Relaxed structures from a DFT study of NMe3 adsorbed on bare Cu2O(111)

They can include metastable forms and reference structures, such as a clean host or a free molecule. Learned potentials proposed many of the starting structures, and made any amorphous part.

A slab (C3Cu64H9NO32), relaxed in r2SCAN+rVV10 with the first 48 atoms held:
109
Lattice="11.9648 0 0 -5.9824 10.3618 0 0 0 30" pbc="T T F"
O 3.5 1.739 5
O 9.482 1.739 5
O 0.509 6.92 5
O 6.491 6.92 5
Cu -1.04 2.603 5.627
Cu 4.942 2.603 5.627
Cu -4.031 7.784 5.627
Cu 1.951 7.784 5.627
Cu 3.378 0.077 5.687
Cu 9.361 0.077 5.687
Cu 2.124 2.662 5.716
Cu 8.107 2.662 5.716
Cu 0.387 5.258 5.687
Cu 6.369 5.258 5.687
Cu -0.867 7.843 5.716
Cu 5.116 7.843 5.716
O 0.505 3.472 6.111
O 6.487 3.472 6.111
O -2.486 8.653 6.111
O 3.496 8.653 6.111
Cu -2.011 4.684 6.224
Cu 3.971 4.684 6.224
Cu -5.002 9.865 6.224
Cu 0.98 9.865 6.224
O -0.15 0.395 7.472
O 5.833 0.395 7.472
O -3.141 5.576 7.472
O 2.841 5.576 7.472
Cu 0.05 3.676 7.914
Cu 6.032 3.676 7.914
Cu -2.941 8.857 7.914
Cu 3.041 8.857 7.914
Cu 1.334 1.229 8.211
Cu 4.325 1.218 8.158
Cu 7.316 1.229 8.211
Cu 10.307 1.218 8.158
Cu -1.658 6.41 8.211
Cu 1.334 6.399 8.158
Cu 4.325 6.41 8.211
Cu 7.316 6.399 8.158
Cu 2.772 3.872 8.253
Cu 8.754 3.872 8.253
Cu -0.219 9.053 8.253
Cu 5.763 9.053 8.253
O 2.842 2.11 8.836
O 8.824 2.11 8.836
O -0.149 7.291 8.836
O 5.833 7.291 8.836
O -0.317 3.638 9.736
O 5.762 3.917 9.742
O -3.196 9.12 9.734
O 2.792 8.927 9.755
Cu -1.721 4.706 10.307
Cu 4.172 4.681 10.321
Cu 1.314 9.911 10.289
Cu 5.815 2.203 10.435
Cu 1.166 4.498 10.44
Cu 7.275 4.794 10.363
Cu 2.709 7.187 10.395
Cu -3.166 7.399 10.421
Cu -1.688 9.998 10.37
Cu -0.263 1.943 10.509
Cu 4.282 9.74 10.513
Cu -4.7 9.875 10.52
Cu 8.741 1.847 10.655
Cu 2.877 2.134 10.669
Cu -0.207 7.029 10.66
Cu 5.935 7.28 10.665
O 5.829 0.46 11.015
O 2.62 5.455 11.044
O -3.176 5.654 11.006
O 11.716 0.244 11.282
O 8.605 1.499 12.476
O 2.962 2.204 12.509
Cu 8.961 4.475 12.472
O -0.27 6.709 12.491
O 6.061 7.262 12.507
Cu 0.102 9.62 12.453
Cu 3.662 5.479 12.623
Cu -4.351 8.246 12.73
Cu 3.066 0.373 12.762
Cu 1.223 2.78 12.759
Cu 2.603 10.048 12.847
Cu 10.138 2.427 12.922
Cu 7.303 2.735 12.892
Cu 4.51 3.131 12.89
Cu -0.466 4.916 12.88
Cu 4.34 7.847 12.862
Cu -1.586 7.94 12.867
Cu 6.055 5.474 12.954
Cu 1.284 7.586 12.967
Cu 11.81 0.072 13.127
O -2.879 9.053 13.423
O -0.351 3.241 13.547
O 6.036 3.796 13.602
O 2.773 8.396 13.579
N 5.872 10.334 15.073
H 1.939 0.466 15.186
H 5.285 8.308 15.208
H -4.918 8.585 15.18
H 10.414 1.495 15.323
H 0.818 1.854 15.26
H 3.776 10.196 15.281
C 10.575 0.463 15.637
C 0.988 0.827 15.582
C 6.092 8.953 15.559
H 10.617 0.421 16.733
H 1.009 0.782 16.678
H 6.109 8.949 16.655

A slab (C3Cu64H9NO32), relaxed in r2SCAN+rVV10 with the first 48 atoms held:
109
Lattice="11.9648 0 0 -5.9824 10.3618 0 0 0 30" pbc="T T F"
O 3.5 1.739 5
O 9.482 1.739 5
O 0.509 6.92 5
O 6.491 6.92 5
Cu -1.04 2.603 5.627
Cu 4.942 2.603 5.627
Cu -4.031 7.784 5.627
Cu 1.951 7.784 5.627
Cu 3.378 0.077 5.687
Cu 9.361 0.077 5.687
Cu 2.124 2.662 5.716
Cu 8.107 2.662 5.716
Cu 0.387 5.258 5.687
Cu 6.369 5.258 5.687
Cu -0.867 7.843 5.716
Cu 5.116 7.843 5.716
O 0.505 3.472 6.111
O 6.487 3.472 6.111
O -2.486 8.653 6.111
O 3.496 8.653 6.111
Cu -2.011 4.684 6.224
Cu 3.971 4.684 6.224
Cu -5.002 9.865 6.224
Cu 0.98 9.865 6.224
O -0.15 0.395 7.472
O 5.833 0.395 7.472
O -3.141 5.576 7.472
O 2.841 5.576 7.472
Cu 0.05 3.676 7.914
Cu 6.032 3.676 7.914
Cu -2.941 8.857 7.914
Cu 3.041 8.857 7.914
Cu 1.334 1.229 8.211
Cu 4.325 1.218 8.158
Cu 7.316 1.229 8.211
Cu 10.307 1.218 8.158
Cu -1.658 6.41 8.211
Cu 1.334 6.399 8.158
Cu 4.325 6.41 8.211
Cu 7.316 6.399 8.158
Cu 2.772 3.872 8.253
Cu 8.754 3.872 8.253
Cu -0.219 9.053 8.253
Cu 5.763 9.053 8.253
O 2.842 2.11 8.836
O 8.824 2.11 8.836
O -0.149 7.291 8.836
O 5.833 7.291 8.836
O 5.721 3.912 9.737
O -3.282 8.938 9.742
O 2.708 9.116 9.723
O -0.177 3.638 9.757
Cu 1.254 4.693 10.298
Cu 7.319 4.679 10.303
Cu -1.782 9.904 10.273
Cu 5.696 2.2 10.436
Cu 4.224 4.799 10.371
Cu -3.17 7.202 10.384
Cu 2.711 7.396 10.414
Cu 1.219 10.004 10.38
Cu -0.201 1.937 10.514
Cu -1.642 4.519 10.455
Cu -4.758 9.755 10.511
Cu 4.223 9.861 10.507
Cu 2.812 1.855 10.659
Cu 8.687 2.13 10.664
Cu -0.205 7.034 10.66
Cu 5.626 7.265 10.659
O 5.662 0.458 11.015
O -3.103 5.471 11.036
O 2.704 5.652 11.001
O 11.729 0.238 11.282
O 2.886 1.497 12.481
O 8.534 2.205 12.501
Cu 2.536 4.474 12.467
O -0.205 6.716 12.492
O 5.419 7.253 12.495
Cu -0.584 9.62 12.451
Cu 7.817 5.48 12.612
Cu 3.87 8.243 12.716
Cu 8.435 0.376 12.768
Cu 10.272 2.782 12.763
Cu -3.08 10.044 12.839
Cu 1.357 2.428 12.922
Cu 4.191 2.731 12.898
Cu 6.985 3.129 12.884
Cu -0.004 4.923 12.876
Cu 5.428 5.465 12.95
Cu 7.135 7.842 12.865
Cu 1.111 7.948 12.872
Cu -1.766 7.585 12.959
Cu 11.618 0.072 13.127
O 2.408 9.057 13.426
O -0.116 3.249 13.541
O 5.462 3.791 13.604
O -3.258 8.39 13.569
N 5.595 10.334 15.073
H 9.596 0.682 15.209
H 5.954 8.255 15.182
H 4.234 8.727 15.199
H 1.219 1.324 15.302
H -1.106 1.942 15.288
H -4.299 9.963 15.271
C 0.943 0.319 15.626
C 10.583 0.936 15.6
C 5.232 8.982 15.556
H 0.903 0.293 16.722
H 10.564 0.878 16.696
H 5.244 8.971 16.653

A slab (C3Cu64H9NO32), relaxed in r2SCAN+rVV10 with the first 48 atoms held:
109
Lattice="11.9648 0 0 -5.9824 10.3618 0 0 0 30" pbc="T T F"
O 3.5 1.739 5
O 9.482 1.739 5
O 0.509 6.92 5
O 6.491 6.92 5
Cu -1.04 2.603 5.627
Cu 4.942 2.603 5.627
Cu -4.031 7.784 5.627
Cu 1.951 7.784 5.627
Cu 3.378 0.077 5.687
Cu 9.361 0.077 5.687
Cu 2.124 2.662 5.716
Cu 8.107 2.662 5.716
Cu 0.387 5.258 5.687
Cu 6.369 5.258 5.687
Cu -0.867 7.843 5.716
Cu 5.116 7.843 5.716
O 0.505 3.472 6.111
O 6.487 3.472 6.111
O -2.486 8.653 6.111
O 3.496 8.653 6.111
Cu -2.011 4.684 6.224
Cu 3.971 4.684 6.224
Cu -5.002 9.865 6.224
Cu 0.98 9.865 6.224
O -0.15 0.395 7.472
O 5.833 0.395 7.472
O -3.141 5.576 7.472
O 2.841 5.576 7.472
Cu 0.05 3.676 7.914
Cu 6.032 3.676 7.914
Cu -2.941 8.857 7.914
Cu 3.041 8.857 7.914
Cu 1.334 1.229 8.211
Cu 4.325 1.218 8.158
Cu 7.316 1.229 8.211
Cu 10.307 1.218 8.158
Cu -1.658 6.41 8.211
Cu 1.334 6.399 8.158
Cu 4.325 6.41 8.211
Cu 7.316 6.399 8.158
Cu 2.772 3.872 8.253
Cu 8.754 3.872 8.253
Cu -0.219 9.053 8.253
Cu 5.763 9.053 8.253
O 2.842 2.11 8.836
O 8.824 2.11 8.836
O -0.149 7.291 8.836
O 5.833 7.291 8.836
O -0.319 3.637 9.736
O 5.762 3.919 9.741
O -3.195 9.12 9.734
O 2.793 8.928 9.755
Cu -1.722 4.707 10.307
Cu 4.171 4.681 10.322
Cu 1.314 9.912 10.289
Cu 5.814 2.204 10.436
Cu 1.164 4.498 10.439
Cu 7.274 4.795 10.364
Cu 2.709 7.188 10.395
Cu -3.165 7.399 10.421
Cu -1.688 9.999 10.37
Cu -0.262 1.943 10.509
Cu 4.281 9.741 10.514
Cu -4.7 9.874 10.519
Cu 8.74 1.847 10.655
Cu 2.877 2.133 10.669
Cu -0.206 7.028 10.66
Cu 5.933 7.282 10.666
O 5.829 0.461 11.014
O 2.618 5.455 11.042
O -3.176 5.654 11.007
O 11.717 0.244 11.282
O 8.602 1.499 12.475
O 2.96 2.2 12.509
Cu 8.964 4.474 12.471
O -0.267 6.706 12.49
O 6.057 7.266 12.507
Cu 0.099 9.619 12.451
Cu 3.656 5.484 12.624
Cu -4.351 8.246 12.724
Cu 3.063 0.37 12.765
Cu 1.22 2.776 12.758
Cu 2.598 10.049 12.848
Cu 10.135 2.424 12.925
Cu 7.3 2.737 12.887
Cu 4.507 3.133 12.885
Cu -0.465 4.913 12.878
Cu 6.051 5.477 12.95
Cu 4.337 7.848 12.867
Cu -1.584 7.936 12.865
Cu 1.286 7.585 12.968
Cu 11.824 0.079 13.127
O -2.878 9.049 13.421
O -0.353 3.239 13.546
O 6.033 3.799 13.596
O 2.772 8.399 13.583
N 5.887 10.343 15.073
H 1.926 0.571 15.195
H 5.404 8.289 15.191
H -4.816 8.656 15.186
H 10.355 1.43 15.321
H 0.742 1.905 15.275
H 3.799 10.1 15.278
C 10.567 0.407 15.635
C 0.959 0.885 15.591
C 6.173 8.973 15.555
H 10.609 0.368 16.73
H 0.979 0.832 16.686
H 6.175 8.963 16.652
